Relaxed structures from a DFT study of Mn on Mo's site beside a vacancy of Te in free-standing monolayer 2H-MoTe2

They can include metastable forms and reference structures, such as a clean host or a free molecule. Learned potentials proposed many of the starting structures, and made any amorphous part.

A slab (MnMo35Te71, charge +1, net moment 2 μB), relaxed in HSE06:
107
Lattice="21.0747 0 0 -10.5374 18.2512 0 0 0 20" pbc="T T F"
Te 3.61 2.017 8.117
Te 17.488 2.005 8.133
Te -1.766 5.097 8.096
Te 1.757 5.094 8.093
Te 7.087 2.013 8.171
Te 10.544 2.032 8.225
Te 14.008 2.023 8.188
Te 8.786 5.076 8.203
Te 12.293 5.079 8.2
Te -3.521 8.136 8.182
Te 3.512 8.139 8.175
Te 7.028 8.117 8.19
Te 10.535 8.118 8.235
Te 14.042 8.12 8.196
Te -5.263 11.146 8.23
Te 5.253 11.138 8.237
Te -1.753 11.15 8.193
Te 1.745 11.153 8.19
Te 8.777 11.158 8.205
Te 12.295 11.163 8.208
Te -6.988 14.177 8.179
Te -3.502 14.186 8.211
Te -0.001 14.182 8.226
Te 3.494 14.184 8.206
Te 6.978 14.162 8.179
Te -5.204 17.223 8.196
Te -1.735 17.228 8.203
Te 1.74 17.228 8.199
Te 5.211 17.22 8.221
Te 8.667 17.219 8.168
Te -8.696 17.261 8.222
Te 5.243 5.07 8.309
Te 15.823 5.077 8.284
Te 0 8.061 8.307
Te 10.533 14.22 8.256
Mo 7.066 0.012 10
Mo 14.002 0.01 10.001
Mo 17.469 0.044 10
Mo 3.668 0.068 10
Te 0.026 1.978 9.994
Mo 5.346 2.916 10
Mo 8.774 3.045 10.001
Mo 15.761 2.961 10.001
Mo 12.302 3.057 10.001
Mo 2.223 3.301 9.999
Mo 18.909 3.297 9.999
Mo -0.001 5.888 10
Mo 7.066 6.126 10.001
Mo 10.541 6.064 10.002
Mo 14.017 6.117 10.001
Mo -3.412 6.151 10.001
Mo 3.371 6.166 10
Mo 5.267 9.082 10.001
Mo 8.753 9.142 10.001
Mo 12.313 9.145 10.002
Mo 15.801 9.097 10.001
Mo -1.819 9.151 10.001
Mo 1.82 9.157 10.001
Mo -0.003 12.135 10.002
Mo -7.024 12.182 10.001
Mo -3.486 12.165 10.001
Mo 3.473 12.168 10.002
Mo 7.024 12.171 10.001
Mo 10.533 12.158 10.001
Mo -8.679 15.186 10
Mo -5.264 15.2 10.001
Mo -1.761 15.211 10.001
Mo 1.759 15.214 10.002
Mo 5.255 15.178 10.001
Mo 8.665 15.186 10.001
Mn 10.48 17.561 10
Mo 0.006 18.237 10.001
Te 5.242 5.07 11.691
Te 15.824 5.076 11.718
Te 0 8.06 11.695
Te 10.533 14.221 11.745
Te 7.086 2.013 11.83
Te 10.543 2.032 11.778
Te 14.009 2.023 11.814
Te 8.785 5.076 11.799
Te 12.293 5.078 11.803
Te -3.521 8.136 11.821
Te 3.512 8.138 11.827
Te 7.028 8.117 11.813
Te 10.535 8.118 11.768
Te 14.042 8.12 11.807
Te -5.263 11.146 11.773
Te -1.753 11.15 11.81
Te 5.254 11.138 11.766
Te 1.745 11.152 11.813
Te 8.777 11.158 11.797
Te 12.294 11.164 11.794
Te -6.988 14.178 11.822
Te -3.503 14.186 11.792
Te -0.002 14.182 11.777
Te 3.494 14.184 11.797
Te 6.978 14.162 11.824
Te -5.205 17.223 11.804
Te -1.735 17.229 11.798
Te 1.74 17.228 11.804
Te 5.212 17.221 11.781
Te 8.667 17.219 11.834
Te -8.696 17.262 11.779
Te 3.609 2.017 11.882
Te 17.489 2.005 11.868
Te -1.766 5.095 11.905
Te 1.757 5.092 11.907

A slab (MnMo35Te71, charge +1, net moment 2 μB), relaxed in HSE06:
107
Lattice="21.0747 0 0 -10.5374 18.2512 0 0 0 20" pbc="T T F"
Te 1.771 5.153 8.13
Te 3.571 2.029 8.168
Te 7.054 2.025 8.234
Te 17.538 2.047 8.213
Te -1.791 5.123 8.159
Te 3.518 8.141 8.245
Te -6.977 14.146 8.222
Te 6.977 14.148 8.219
Te -8.683 17.151 8.158
Te -5.223 17.214 8.234
Te 5.221 17.218 8.228
Te 8.678 17.159 8.155
Te 10.54 2.034 8.271
Te 14.039 2.038 8.253
Te 5.257 5.08 8.291
Te 8.779 5.075 8.265
Te 12.291 5.078 8.272
Te 15.803 5.089 8.278
Te -3.526 8.122 8.266
Te -0.002 8.111 8.301
Te 7.025 8.114 8.258
Te 10.532 8.112 8.287
Te 14.042 8.114 8.268
Te -5.262 11.139 8.288
Te 5.26 11.142 8.282
Te 8.773 11.142 8.265
Te 12.298 11.141 8.269
Te -1.754 11.152 8.265
Te 1.751 11.16 8.259
Te -3.496 14.181 8.269
Te 0.001 14.189 8.276
Te 3.498 14.187 8.265
Te 10.54 14.177 8.271
Te -1.739 17.233 8.257
Te 1.748 17.238 8.258
Te 0.033 2 8.505
Mo 1.906 3.219 9.925
Mn 10.54 17.859 9.89
Mo 3.566 0.016 9.989
Mo 7.046 0.007 10.038
Mo 14.047 0.005 10.041
Mo 17.509 0.012 9.989
Mo 5.285 2.993 10.021
Mo 15.805 3.042 10.039
Mo -1.809 3.202 9.958
Mo -0.01 5.986 10.018
Mo 3.43 6.121 10.034
Mo -8.695 15.165 10.017
Mo -5.27 15.19 10.043
Mo 5.273 15.203 10.04
Mo 8.696 15.17 10.013
Mo 10.542 -0.001 10.054
Mo 8.772 3.045 10.052
Mo 12.302 3.047 10.056
Mo -3.473 6.087 10.054
Mo 7.034 6.104 10.053
Mo 10.533 6.074 10.063
Mo 14.044 6.099 10.063
Mo -1.784 9.134 10.059
Mo 1.788 9.143 10.052
Mo 5.27 9.103 10.06
Mo 8.761 9.129 10.064
Mo 12.301 9.127 10.067
Mo 15.795 9.104 10.069
Mo 10.534 12.144 10.051
Mo -7.026 12.169 10.061
Mo -3.496 12.162 10.065
Mo 0 12.153 10.062
Mo 3.496 12.167 10.06
Mo 7.024 12.171 10.057
Mo -1.755 15.215 10.057
Mo 1.759 15.218 10.055
Te 3.462 2.048 11.795
Te 7.021 2.024 11.841
Te 10.536 2.033 11.838
Te 14.058 2.03 11.838
Te 17.619 2.041 11.783
Te 5.235 5.059 11.78
Te 8.769 5.067 11.849
Te 15.816 5.072 11.826
Te 0.003 8.072 11.789
Te 10.529 8.11 11.844
Te -5.266 11.147 11.844
Te 5.263 11.146 11.837
Te -3.51 14.198 11.843
Te 0.002 14.195 11.841
Te 3.513 14.2 11.839
Te 10.538 14.217 11.782
Te -5.265 17.245 11.814
Te -1.754 17.244 11.843
Te 1.76 17.245 11.843
Te 5.266 17.243 11.82
Te -8.779 17.267 11.764
Te 8.771 17.264 11.765
Te -1.732 5.06 11.87
Te 1.731 5.056 11.858
Te 12.292 5.069 11.851
Te -3.514 8.106 11.855
Te 3.507 8.111 11.854
Te 7.02 8.106 11.862
Te 14.042 8.11 11.867
Te -1.751 11.147 11.861
Te 1.754 11.152 11.858
Te 8.777 11.155 11.852
Te 12.29 11.155 11.853
Te -7.004 14.189 11.863
Te 7.004 14.189 11.857

A slab (MnMo35Te71, charge +1, net moment 4 μB), relaxed in HSE06:
107
Lattice="21.0747 0 0 -10.5374 18.2512 0 0 0 20" pbc="T T F"
Te -1.785 5.152 8.119
Te 1.769 5.15 8.142
Te -8.668 17.151 8.135
Te 3.557 2.031 8.178
Te 7.047 2.026 8.233
Te 14.04 2.034 8.248
Te 17.53 2.023 8.204
Te 3.52 8.139 8.242
Te -6.979 14.146 8.216
Te 6.978 14.145 8.211
Te 10.543 14.17 8.248
Te -5.217 17.212 8.216
Te 5.203 17.202 8.189
Te 8.666 17.16 8.171
Te 10.537 2.033 8.255
Te 5.256 5.079 8.28
Te 8.779 5.073 8.261
Te 12.293 5.075 8.267
Te 15.809 5.09 8.256
Te -3.524 8.126 8.265
Te 0.002 8.122 8.285
Te 7.025 8.11 8.254
Te 10.533 8.107 8.273
Te 14.043 8.114 8.259
Te -5.261 11.141 8.272
Te 5.261 11.138 8.267
Te 8.773 11.138 8.26
Te 12.299 11.136 8.261
Te -1.753 11.156 8.256
Te 1.752 11.161 8.253
Te -3.496 14.182 8.261
Te 0 14.19 8.261
Te 3.499 14.183 8.261
Te -1.74 17.234 8.25
Te 1.745 17.237 8.252
Te 0.007 2.009 8.503
Mo 1.882 3.211 9.933
Mo -1.842 3.262 9.935
Mn 10.576 17.846 9.871
Mo 3.582 0 9.983
Mo 7.041 0.001 10.031
Mo 10.541 0.007 10.044
Mo 5.281 3.003 10.019
Mo 8.778 3.04 10.045
Mo 12.294 3.038 10.045
Mo 15.809 3.057 10.023
Mo -0.019 6.014 10.014
Mo -3.47 6.075 10.041
Mo 3.443 6.121 10.032
Mo 7.029 6.098 10.048
Mo -1.774 9.138 10.05
Mo 1.785 9.144 10.046
Mo 10.538 12.15 10.04
Mo 7.016 12.167 10.047
Mo 8.709 15.146 10.003
Mo -8.709 15.163 10.004
Mo -5.27 15.196 10.033
Mo -1.75 15.212 10.047
Mo 1.753 15.213 10.045
Mo 5.276 15.216 10.029
Mo 3.525 18.239 10.029
Mo 6.909 18.229 9.982
Mo 10.534 6.077 10.055
Mo 14.058 6.095 10.052
Mo 5.272 9.11 10.053
Mo 8.768 9.123 10.056
Mo 12.297 9.119 10.058
Mo 15.792 9.114 10.059
Mo -7.022 12.164 10.05
Mo -3.5 12.16 10.055
Mo 0.001 12.162 10.053
Mo 3.505 12.161 10.051
Te 8.764 17.269 11.724
Te 3.462 2.041 11.787
Te 7.02 2.022 11.831
Te 10.536 2.031 11.836
Te 14.065 2.027 11.817
Te 17.622 2.029 11.76
Te 1.733 5.068 11.849
Te 5.237 5.06 11.784
Te 8.772 5.065 11.84
Te 12.297 5.066 11.837
Te 15.824 5.07 11.82
Te -3.513 8.106 11.836
Te 0.005 8.085 11.791
Te 3.509 8.115 11.846
Te 10.531 8.106 11.842
Te -5.266 11.15 11.84
Te 5.265 11.145 11.836
Te 1.755 11.155 11.848
Te 8.779 11.153 11.838
Te 12.291 11.151 11.841
Te -7.008 14.189 11.845
Te -3.51 14.198 11.831
Te 0.002 14.197 11.837
Te 3.515 14.198 11.824
Te 7.005 14.187 11.845
Te 10.542 14.211 11.783
Te -5.26 17.24 11.816
Te -1.753 17.243 11.832
Te 1.759 17.245 11.829
Te 5.247 17.228 11.838
Te -8.774 17.261 11.758
Te -1.734 5.072 11.881
Te 7.021 8.105 11.853
Te 14.044 8.108 11.856
Te -1.752 11.152 11.85

A slab (MnMo35Te71, charge +1, net moment 4 μB), relaxed in HSE06:
107
Lattice="21.0747 0 0 -10.5374 18.2512 0 0 0 20" pbc="T T F"
Te 3.601 2.008 8.141
Te 17.485 2.007 8.116
Te -1.75 5.092 8.097
Te 1.769 5.104 8.086
Te 7.07 2.021 8.196
Te 10.539 2.029 8.223
Te 13.998 2.011 8.17
Te 8.787 5.075 8.202
Te 12.295 5.071 8.203
Te -3.513 8.135 8.176
Te 3.521 8.137 8.183
Te 7.035 8.118 8.197
Te 10.543 8.114 8.233
Te 14.049 8.111 8.189
Te -5.26 11.137 8.234
Te 1.747 11.148 8.194
Te 5.257 11.142 8.229
Te -1.75 11.152 8.19
Te 8.778 11.155 8.203
Te 12.297 11.156 8.206
Te -6.987 14.169 8.171
Te -3.502 14.185 8.214
Te -0.002 14.18 8.224
Te 3.493 14.18 8.206
Te 6.976 14.161 8.173
Te -8.691 17.242 8.212
Te -5.206 17.214 8.196
Te -1.739 17.228 8.2
Te 1.736 17.226 8.205
Te 5.208 17.218 8.21
Te 8.669 17.22 8.173
Te 5.257 5.087 8.274
Te 15.839 5.059 8.309
Te -0.002 8.063 8.304
Te 10.53 14.215 8.253
Mo 3.653 0.041 9.998
Mo 14.006 0.015 10
Mo 17.443 0.051 9.997
Te -0.002 1.974 9.994
Mo 15.742 2.904 9.999
Mo 5.319 2.986 10.001
Mo 12.309 3.041 10.001
Mo 8.785 3.052 10.002
Mo 2.176 3.326 9.999
Mo 18.87 3.291 9.998
Mo 0.008 5.894 10
Mo 3.421 6.15 10.001
Mo 7.058 6.115 10.002
Mo 10.54 6.062 10.001
Mo 14.015 6.117 10.001
Mo -3.371 6.16 10
Mo 1.815 9.148 10.002
Mo 5.274 9.098 10.001
Mo 8.766 9.141 10
Mo 12.324 9.137 10
Mo 15.805 9.081 10.001
Mo -1.821 9.156 10.001
Mo -0.003 12.136 10.002
Mo -7.026 12.179 9.999
Mo -3.482 12.162 10.001
Mo 3.481 12.164 10.001
Mo 7.024 12.171 9.999
Mo 10.533 12.153 9.998
Mo -8.675 15.17 9.996
Mo -5.272 15.195 9.999
Mo -1.758 15.214 10.002
Mo 1.758 15.207 10.001
Mo 5.255 15.18 9.999
Mo 8.659 15.179 9.996
Mn 10.488 17.587 9.993
Mo -3.475 18.244 10.001
Mo -0.004 18.237 10.002
Te 5.257 5.086 11.728
Te 15.839 5.058 11.692
Te -0.002 8.061 11.698
Te 10.53 14.217 11.741
Te 7.069 2.021 11.806
Te 10.54 2.03 11.781
Te 13.999 2.011 11.831
Te 8.787 5.076 11.801
Te 12.296 5.071 11.799
Te -3.514 8.134 11.825
Te 3.521 8.136 11.82
Te 7.035 8.119 11.805
Te 10.543 8.115 11.768
Te 14.049 8.111 11.811
Te -5.261 11.138 11.767
Te 1.748 11.148 11.809
Te 5.259 11.143 11.772
Te -1.751 11.152 11.813
Te 8.779 11.157 11.796
Te 12.296 11.158 11.792
Te -6.989 14.17 11.826
Te -3.504 14.186 11.788
Te -0.002 14.181 11.779
Te 3.496 14.181 11.795
Te 6.978 14.163 11.823
Te -8.695 17.243 11.779
Te -5.209 17.215 11.803
Te -1.74 17.228 11.803
Te 1.737 17.226 11.798
Te 5.211 17.219 11.788
Te 8.673 17.221 11.817
Te 3.599 2.006 11.858
Te 17.486 2.005 11.88
Te -1.751 5.089 11.901
Te 1.768 5.101 11.914

A slab (MnMo35Te71, net moment 5 μB), relaxed in HSE06:
107
Lattice="21.0747 0 0 -10.5374 18.2512 0 0 0 20" pbc="T T F"
Te -1.759 5.11 8.096
Te 1.762 5.139 8.095
Te 3.574 1.983 8.165
Te 7.057 2.012 8.194
Te 10.533 2.027 8.219
Te 14.014 2.023 8.202
Te 17.493 2.003 8.151
Te 8.771 5.068 8.206
Te 12.285 5.072 8.207
Te -3.517 8.137 8.187
Te 7.023 8.112 8.199
Te 10.529 8.111 8.231
Te 14.041 8.113 8.2
Te 3.519 8.165 8.171
Te -5.255 11.14 8.23
Te -1.744 11.154 8.194
Te 1.753 11.168 8.193
Te 5.261 11.151 8.229
Te 8.775 11.155 8.211
Te 12.296 11.15 8.211
Te -6.975 14.153 8.179
Te -3.49 14.179 8.213
Te 0.005 14.187 8.222
Te 3.504 14.193 8.215
Te 6.985 14.167 8.175
Te -8.674 17.2 8.186
Te -5.201 17.197 8.199
Te -1.734 17.227 8.206
Te 1.743 17.231 8.203
Te 5.213 17.215 8.199
Te 8.693 17.226 8.219
Te 5.223 5.073 8.293
Te 15.823 5.084 8.267
Te 0.006 8.085 8.296
Te 10.542 14.207 8.261
Mo 17.43 0.028 10.003
Te 0.022 1.919 10.005
Mo 5.31 2.954 10.001
Mo 8.778 3.042 10.001
Mo 12.288 3.046 10.001
Mo 15.77 2.993 10.001
Mo 18.937 3.315 10.001
Mo 2.149 3.354 10.001
Mo -0.011 5.936 10
Mo -3.429 6.147 10
Mo 7.045 6.11 10
Mo 10.529 6.065 10
Mo 14.023 6.107 10
Mo 3.399 6.207 10
Mo 5.268 9.109 10.001
Mo 8.757 9.137 10.001
Mo 12.306 9.132 10.001
Mo 15.802 9.098 10.001
Mo -1.808 9.157 10
Mo 1.822 9.174 10
Mo 0.004 12.148 10.001
Mo 10.537 12.146 10.003
Mo -7.02 12.163 10.003
Mo -3.477 12.159 10.002
Mo 3.488 12.174 10.002
Mo 7.021 12.179 10.003
Mo -8.659 15.157 10.005
Mo -5.254 15.168 10.003
Mo -1.748 15.209 10.002
Mo 1.759 15.217 10.002
Mo 5.272 15.198 10.003
Mo 8.668 15.158 10.005
Mn 10.58 17.543 10.005
Mo -6.894 18.222 10.003
Mo -3.467 18.241 10.002
Mo 0.007 18.24 10.001
Mo 3.483 18.243 10.002
Te 5.223 5.074 11.708
Te 15.823 5.085 11.733
Te 0.006 8.085 11.704
Te 10.542 14.206 11.747
Te 3.574 1.986 11.839
Te 7.057 2.014 11.808
Te 10.533 2.028 11.783
Te 14.014 2.023 11.8
Te 8.771 5.068 11.795
Te 12.286 5.072 11.794
Te -3.517 8.137 11.814
Te 7.022 8.111 11.802
Te 10.529 8.11 11.771
Te 14.042 8.112 11.802
Te 3.518 8.165 11.829
Te -5.254 11.139 11.774
Te 5.26 11.15 11.775
Te 12.296 11.149 11.794
Te -1.744 11.152 11.808
Te 1.753 11.167 11.81
Te 8.775 11.154 11.794
Te -6.974 14.152 11.828
Te -3.489 14.178 11.792
Te 0.005 14.187 11.782
Te 3.503 14.193 11.79
Te 6.983 14.166 11.832
Te -8.673 17.2 11.824
Te -5.2 17.198 11.807
Te -1.734 17.227 11.798
Te 1.743 17.232 11.801
Te 5.212 17.215 11.807
Te 8.691 17.226 11.791
Te 17.493 2.006 11.852
Te -1.759 5.11 11.905
Te 1.761 5.14 11.905

A slab (MnMo35Te71, net moment 3 μB), relaxed in HSE06:
107
Lattice="21.0747 0 0 -10.5374 18.2512 0 0 0 20" pbc="T T F"
Te 3.593 2.003 8.136
Te 17.498 2.004 8.12
Te -1.748 5.097 8.094
Te 1.772 5.112 8.098
Te -6.97 14.161 8.148
Te 6.957 14.154 8.15
Te 7.068 2.019 8.188
Te 10.538 2.03 8.233
Te 14.006 2.01 8.164
Te 8.781 5.075 8.194
Te 12.295 5.071 8.2
Te -3.512 8.134 8.172
Te 7.028 8.115 8.192
Te 10.538 8.118 8.248
Te 14.048 8.111 8.184
Te 3.517 8.152 8.165
Te 5.256 11.143 8.243
Te -1.748 11.15 8.182
Te 1.746 11.155 8.184
Te 8.776 11.163 8.196
Te 12.294 11.162 8.199
Te -3.491 14.183 8.2
Te -0.002 14.182 8.231
Te 3.487 14.18 8.195
Te -8.707 17.237 8.194
Te -5.218 17.215 8.233
Te -1.737 17.228 8.191
Te 1.742 17.228 8.199
Te 5.213 17.21 8.219
Te 8.677 17.217 8.177
Te 5.237 5.078 8.304
Te 15.84 5.058 8.315
Te 0.004 8.07 8.313
Te -5.259 11.14 8.25
Te 10.533 14.242 8.301
Mo 3.593 0.044 9.999
Mo 7.093 0.005 9.999
Mo 14.007 0.018 9.998
Mo 17.454 0.042 9.998
Te 0.005 1.956 10
Mo 5.314 2.945 10
Mo 15.743 2.898 9.999
Mo 12.322 3.043 9.999
Mo 8.772 3.062 9.999
Mo 2.169 3.316 10
Mo 18.882 3.299 10
Mo -0.002 5.898 10
Mo 10.535 6.049 9.999
Mo 7.072 6.12 10
Mo 14.008 6.123 9.999
Mo -3.367 6.165 10
Mo 3.393 6.199 10
Mo 5.265 9.082 9.999
Mo 12.336 9.148 9.998
Mo 15.806 9.067 9.999
Mo -1.827 9.165 9.999
Mo 1.832 9.169 9.999
Mo 8.745 9.155 9.999
Mo -0.003 12.126 9.998
Mo 10.533 12.129 9.998
Mo -3.46 12.173 9.998
Mo 3.464 12.177 9.998
Mo 7.033 12.186 9.998
Mo 14.031 12.191 9.998
Mo -5.257 15.148 9.998
Mo -8.6 15.193 9.998
Mo -1.764 15.22 9.998
Mo 1.767 15.212 9.998
Mo 5.244 15.157 9.997
Mo 8.583 15.185 9.997
Mn 10.506 17.552 9.998
Mo 0 18.223 9.998
Te 5.238 5.078 11.695
Te 15.839 5.058 11.684
Te 0.004 8.071 11.686
Te 10.538 8.119 11.75
Te -5.26 11.141 11.745
Te 10.533 14.242 11.694
Te 7.069 2.019 11.81
Te 10.538 2.029 11.764
Te 14.006 2.01 11.833
Te 8.781 5.075 11.805
Te 12.295 5.07 11.798
Te -3.512 8.135 11.826
Te 7.029 8.116 11.806
Te 14.048 8.112 11.813
Te 3.517 8.153 11.834
Te 5.256 11.144 11.753
Te -1.748 11.152 11.814
Te 1.746 11.156 11.812
Te 8.776 11.164 11.8
Te 12.294 11.162 11.797
Te -6.971 14.161 11.847
Te -3.491 14.183 11.796
Te -0.002 14.182 11.765
Te 3.487 14.181 11.8
Te 6.957 14.154 11.845
Te -8.707 17.236 11.802
Te -5.218 17.215 11.764
Te -1.736 17.227 11.805
Te 1.742 17.227 11.797
Te 5.213 17.21 11.777
Te 8.676 17.216 11.819
Te 3.593 2.002 11.864
Te 17.497 2.003 11.878
Te -1.749 5.098 11.906
Te 1.773 5.112 11.902

A slab (MnMo35Te71, net moment 3 μB), relaxed in HSE06:
107
Lattice="21.0747 0 0 -10.5374 18.2512 0 0 0 20" pbc="T T F"
Te -1.774 5.149 8.138
Te 1.774 5.149 8.138
Te 3.56 2.026 8.169
Te 7.048 2.025 8.227
Te 14.027 2.025 8.227
Te 17.515 2.026 8.168
Te -3.519 8.137 8.243
Te 3.519 8.137 8.243
Te -1.751 11.159 8.249
Te 1.751 11.159 8.249
Te -6.965 14.144 8.198
Te 6.965 14.143 8.198
Te -8.679 17.154 8.152
Te -5.217 17.208 8.22
Te -1.741 17.232 8.243
Te 1.741 17.232 8.243
Te 5.217 17.208 8.219
Te 8.679 17.154 8.152
Te 10.537 2.032 8.262
Te 5.259 5.078 8.281
Te 8.781 5.074 8.255
Te 12.294 5.074 8.255
Te 15.816 5.078 8.281
Te 0 8.122 8.291
Te 7.026 8.114 8.252
Te 10.537 8.113 8.283
Te 14.048 8.114 8.252
Te -5.259 11.142 8.28
Te 5.259 11.141 8.28
Te 8.774 11.146 8.256
Te 12.3 11.146 8.256
Te -3.492 14.182 8.253
Te 0 14.188 8.265
Te 3.492 14.182 8.253
Te 10.537 14.195 8.285
Te 0 2.007 8.49
Mo 1.886 3.202 9.923
Mo 19.188 3.203 9.923
Mn 10.537 17.859 9.878
Mo 3.583 0.001 9.98
Mo 7.046 0.002 10.026
Mo 14.028 0.002 10.026
Mo 17.492 0.001 9.98
Mo 5.283 2.997 10.014
Mo 8.77 3.045 10.04
Mo 12.305 3.044 10.04
Mo 15.792 2.997 10.013
Mo 0 6.016 10.014
Mo -3.445 6.118 10.03
Mo 3.445 6.118 10.03
Mo 7.037 6.102 10.045
Mo 14.038 6.102 10.045
Mo -1.786 9.148 10.045
Mo 1.786 9.148 10.046
Mo 10.537 12.138 10.04
Mo -7.026 12.176 10.048
Mo 7.025 12.176 10.048
Mo -8.653 15.165 10.006
Mo -5.263 15.183 10.03
Mo -1.756 15.215 10.044
Mo 1.756 15.215 10.044
Mo 5.263 15.183 10.03
Mo 8.652 15.165 10.006
Mo 0 18.244 10.04
Mo 10.537 6.068 10.051
Mo 5.272 9.101 10.053
Mo 8.761 9.132 10.054
Mo 12.314 9.132 10.054
Mo 15.802 9.101 10.053
Mo -3.489 12.167 10.051
Mo 0 12.154 10.051
Mo 3.489 12.167 10.051
Te 10.537 14.232 11.749
Te -8.774 17.264 11.746
Te 8.774 17.264 11.746
Te 3.463 2.041 11.783
Te 7.02 2.021 11.827
Te 10.537 2.03 11.819
Te 14.055 2.021 11.827
Te 17.612 2.04 11.783
Te -1.734 5.057 11.846
Te 1.734 5.057 11.846
Te 5.241 5.057 11.776
Te 8.774 5.065 11.837
Te 12.3 5.065 11.837
Te 15.834 5.057 11.776
Te -3.508 8.111 11.845
Te 0 8.087 11.782
Te 3.508 8.111 11.845
Te 10.537 8.111 11.825
Te -5.263 11.147 11.824
Te 5.262 11.147 11.824
Te 8.78 11.159 11.841
Te 12.295 11.159 11.841
Te -3.505 14.197 11.831
Te 0 14.196 11.827
Te 3.505 14.197 11.831
Te -5.257 17.237 11.806
Te -1.755 17.242 11.831
Te 1.754 17.242 11.831
Te 5.257 17.237 11.806
Te 7.024 8.105 11.852
Te 14.051 8.105 11.852
Te -1.751 11.153 11.851
Te 1.751 11.153 11.851
Te -6.99 14.185 11.862
Te 6.99 14.184 11.862

A slab (MnMo35Te71, net moment 1 μB), relaxed in HSE06:
107
Lattice="21.0747 0 0 -10.5374 18.2512 0 0 0 20" pbc="T T F"
Te -1.764 5.155 8.123
Te 3.556 2.021 8.189
Te 17.51 2.018 8.172
Te 1.778 5.143 8.16
Te -6.975 14.15 8.232
Te 6.976 14.151 8.23
Te -8.696 17.164 8.188
Te -5.222 17.209 8.244
Te 8.695 17.169 8.185
Te 7.046 2.021 8.252
Te 10.535 2.028 8.288
Te 14.022 2.022 8.255
Te 5.261 5.075 8.301
Te 8.78 5.07 8.282
Te 12.291 5.07 8.278
Te 15.814 5.077 8.293
Te -3.519 8.138 8.259
Te 0.003 8.123 8.306
Te 3.521 8.134 8.265
Te 7.026 8.111 8.277
Te 10.536 8.109 8.304
Te 14.046 8.111 8.274
Te -5.26 11.143 8.299
Te 5.261 11.142 8.302
Te 8.775 11.144 8.281
Te 12.3 11.143 8.281
Te -1.751 11.161 8.27
Te 1.754 11.16 8.273
Te -3.495 14.183 8.279
Te 0.001 14.189 8.292
Te 3.496 14.184 8.278
Te 10.54 14.186 8.294
Te -1.741 17.231 8.271
Te 1.742 17.23 8.27
Te 5.225 17.214 8.255
Te 0.001 2.025 8.424
Mo 1.859 3.185 9.93
Mo 19.175 3.211 9.918
Mn 10.534 17.959 9.91
Mo 3.577 0.002 10.006
Mo 17.516 0.01 10.011
Mo 5.28 2.997 10.035
Mo 15.801 3 10.029
Mo -0.005 6.01 10.023
Mo -3.448 6.108 10.035
Mo -8.683 15.17 10.03
Mo 8.685 15.169 10.03
Mo 7.044 0 10.052
Mo 14.029 0.002 10.054
Mo 8.769 3.04 10.067
Mo 12.301 3.043 10.066
Mo 3.45 6.113 10.051
Mo 7.034 6.098 10.069
Mo 10.537 6.067 10.075
Mo 14.04 6.094 10.064
Mo -1.784 9.146 10.061
Mo 1.788 9.146 10.066
Mo 5.272 9.102 10.077
Mo 8.764 9.129 10.078
Mo 12.309 9.127 10.076
Mo 15.803 9.103 10.071
Mo 10.537 12.143 10.063
Mo -7.024 12.172 10.071
Mo -3.491 12.165 10.073
Mo 0.001 12.153 10.074
Mo 3.493 12.168 10.075
Mo 7.027 12.174 10.071
Mo -5.265 15.187 10.055
Mo -1.756 15.214 10.07
Mo 1.759 15.215 10.07
Mo 5.267 15.188 10.055
Mo 0.002 18.242 10.068
Te 3.45 2.045 11.796
Te 10.536 2.028 11.848
Te 14.061 2.026 11.848
Te 17.62 2.035 11.799
Te 5.238 5.053 11.802
Te 15.841 5.057 11.796
Te -0.001 8.08 11.795
Te -5.262 11.144 11.847
Te 5.264 11.147 11.849
Te 10.539 14.224 11.787
Te -5.262 17.237 11.833
Te 5.265 17.237 11.827
Te -8.786 17.275 11.769
Te 8.781 17.265 11.779
Te 7.014 2.02 11.852
Te -1.724 5.043 11.858
Te 1.72 5.046 11.851
Te 8.773 5.063 11.861
Te 12.302 5.065 11.861
Te -3.505 8.1 11.855
Te 3.506 8.105 11.866
Te 7.023 8.103 11.875
Te 10.537 8.107 11.852
Te 14.053 8.101 11.87
Te -1.752 11.148 11.87
Te 1.752 11.15 11.872
Te 8.781 11.157 11.864
Te 12.295 11.155 11.862
Te -7 14.189 11.876
Te -3.508 14.195 11.855
Te 0 14.193 11.852
Te 3.51 14.197 11.857
Te 7.002 14.19 11.877
Te -1.756 17.24 11.857
Te 1.756 17.24 11.86
